Relaxed structures: Sc(0001) on YOF(0001) (rhombohedral oxyfluoride structure)

The metal film is strained to fit the substrate, and the learned potential PET-MAD placed it. DFT then relaxed the substrate's upper half and the film's two nearest planes, with the rest of the film rigid.

The strained film alone (36 Sc atoms), relaxed in r2SCAN+rVV10:
36
Lattice="-1.893 9.8363 0 -7.572 -6.5575 0 0 0 32.321" pbc="T T F"
Sc -7.582 0.033 19.038
Sc -5.084 2.18 19.047
Sc -8.213 3.295 19.04
Sc -5.675 5.467 19.05
Sc -6.93 -3.285 19.06
Sc -4.431 -1.105 19.051
Sc -1.911 1.117 19.087
Sc -2.513 4.364 19.056
Sc -3.163 7.647 19.058
Sc -6.316 -1.452 21.55
Sc -0.639 -0.363 21.547
Sc -4.42 4.004 21.547
Sc -5.68 -4.737 21.554
Sc -3.164 -2.553 21.551
Sc -3.799 0.728 21.551
Sc -6.954 1.829 21.558
Sc -1.261 2.916 21.562
Sc -1.902 6.19 21.555
Sc -6.948 -3.278 24.162
Sc -4.425 -1.092 24.162
Sc -7.58 0 24.162
Sc -1.901 1.093 24.162
Sc -5.056 2.186 24.162
Sc -8.21 3.279 24.162
Sc -2.531 4.372 24.162
Sc -5.687 5.465 24.162
Sc -3.163 7.651 24.162
Sc -5.687 -4.736 26.754
Sc -3.163 -2.55 26.754
Sc -6.318 -1.457 26.754
Sc -0.639 -0.364 26.754
Sc -3.794 0.729 26.754
Sc -6.948 1.822 26.754
Sc -1.27 2.915 26.754
Sc -4.425 4.008 26.754
Sc -1.901 6.194 26.754

The substrate's slab alone (28 F, 28 O and 28 Y atoms), relaxed in r2SCAN+rVV10:
84
Lattice="-1.893 9.8363 0 -7.572 -6.5575 0 0 0 32.321" pbc="T T F"
F -5.68 -3.28 5.5
F -7.573 -0.001 5.5
F -3.787 -0.001 5.5
F -0.001 -0.001 5.5
F -5.68 3.277 5.5
F -1.894 3.277 5.5
F -3.787 6.556 5.5
Y -7.572 -2.187 6.562
Y -3.787 -2.187 6.562
Y -5.679 1.092 6.562
Y -1.893 1.092 6.562
Y -7.572 4.37 6.562
Y -3.787 4.37 6.562
Y -1.893 7.649 6.562
O -7.573 -4.373 7.127
O -5.68 -1.094 7.127
O -1.894 -1.094 7.127
O -7.573 2.185 7.127
O -3.787 2.185 7.127
O -5.68 5.463 7.127
O -1.894 5.463 7.127
O -7.572 -2.187 8.813
O -3.786 -2.187 8.813
O -5.679 1.092 8.813
O -1.893 1.092 8.813
O -7.572 4.371 8.813
O -3.786 4.371 8.813
O -1.893 7.65 8.813
Y -7.572 -4.372 9.375
Y -5.679 -1.094 9.375
Y -1.893 -1.094 9.375
Y -7.572 2.185 9.375
Y -3.786 2.185 9.375
Y -5.679 5.464 9.375
Y -1.893 5.464 9.375
F -5.679 -3.279 10.426
F -7.572 0 10.426
F -3.786 0 10.426
F 0 0 10.426
F -5.679 3.279 10.426
F -1.893 3.279 10.426
F -3.786 6.557 10.426
F -7.572 -4.372 11.783
F -5.679 -1.093 11.783
F -1.893 -1.093 11.783
F -7.572 2.186 11.783
F -3.786 2.186 11.783
F -5.679 5.465 11.783
F -1.893 5.465 11.783
Y -5.679 -3.28 12.832
Y -7.572 -0.001 12.832
Y -3.786 -0.001 12.832
Y 0 -0.001 12.832
Y -5.679 3.278 12.832
Y -1.893 3.278 12.832
Y -3.786 6.557 12.832
O -7.572 -2.187 13.394
O -3.787 -2.187 13.394
O -5.68 1.092 13.394
O -1.893 1.092 13.394
O -7.572 4.371 13.394
O -3.787 4.371 13.394
O -1.893 7.65 13.394
O -5.68 -3.28 15.077
O -7.573 -0.001 15.077
O -3.787 -0.001 15.077
O -0.001 -0.001 15.077
O -5.68 3.278 15.077
O -1.894 3.278 15.077
O -3.787 6.556 15.077
Y -7.573 -2.187 15.643
Y -3.787 -2.187 15.643
Y -5.68 1.092 15.643
Y -1.894 1.092 15.643
Y -7.573 4.371 15.643
Y -3.787 4.371 15.643
Y -1.894 7.649 15.643
F -7.573 -4.373 16.704
F -5.68 -1.094 16.704
F -1.894 -1.094 16.704
F -7.573 2.185 16.704
F -3.787 2.185 16.704
F -5.68 5.464 16.704
F -1.894 5.464 16.704

The strained film alone (36 Sc atoms), relaxed in r2SCAN+rVV10:
36
Lattice="-1.893 9.8363 0 -7.572 -6.5575 0 0 0 32.321" pbc="T T F"
Sc -7.248 -3.295 19.051
Sc -4.724 -1.109 19.051
Sc -7.879 -0.016 19.051
Sc -2.2 1.077 19.051
Sc -5.355 2.17 19.051
Sc -8.51 3.263 19.051
Sc -2.831 4.356 19.051
Sc -5.986 5.448 19.051
Sc -3.462 7.634 19.051
Sc -5.981 -4.746 21.57
Sc -3.457 -2.56 21.57
Sc -6.612 -1.467 21.57
Sc -0.933 -0.374 21.57
Sc -4.088 0.719 21.57
Sc -7.243 1.812 21.57
Sc -1.564 2.904 21.57
Sc -4.719 3.997 21.57
Sc -2.195 6.183 21.57
Sc -7.244 -3.287 24.168
Sc -4.72 -1.101 24.168
Sc -7.875 -0.008 24.168
Sc -2.196 1.085 24.168
Sc -5.351 2.178 24.168
Sc -8.506 3.271 24.168
Sc -2.827 4.364 24.168
Sc -5.982 5.457 24.168
Sc -3.458 7.643 24.168
Sc -5.982 -4.744 26.761
Sc -3.458 -2.558 26.761
Sc -6.613 -1.465 26.761
Sc -0.934 -0.372 26.761
Sc -4.089 0.721 26.761
Sc -7.244 1.814 26.761
Sc -1.565 2.907 26.761
Sc -4.72 4 26.761
Sc -2.196 6.185 26.761
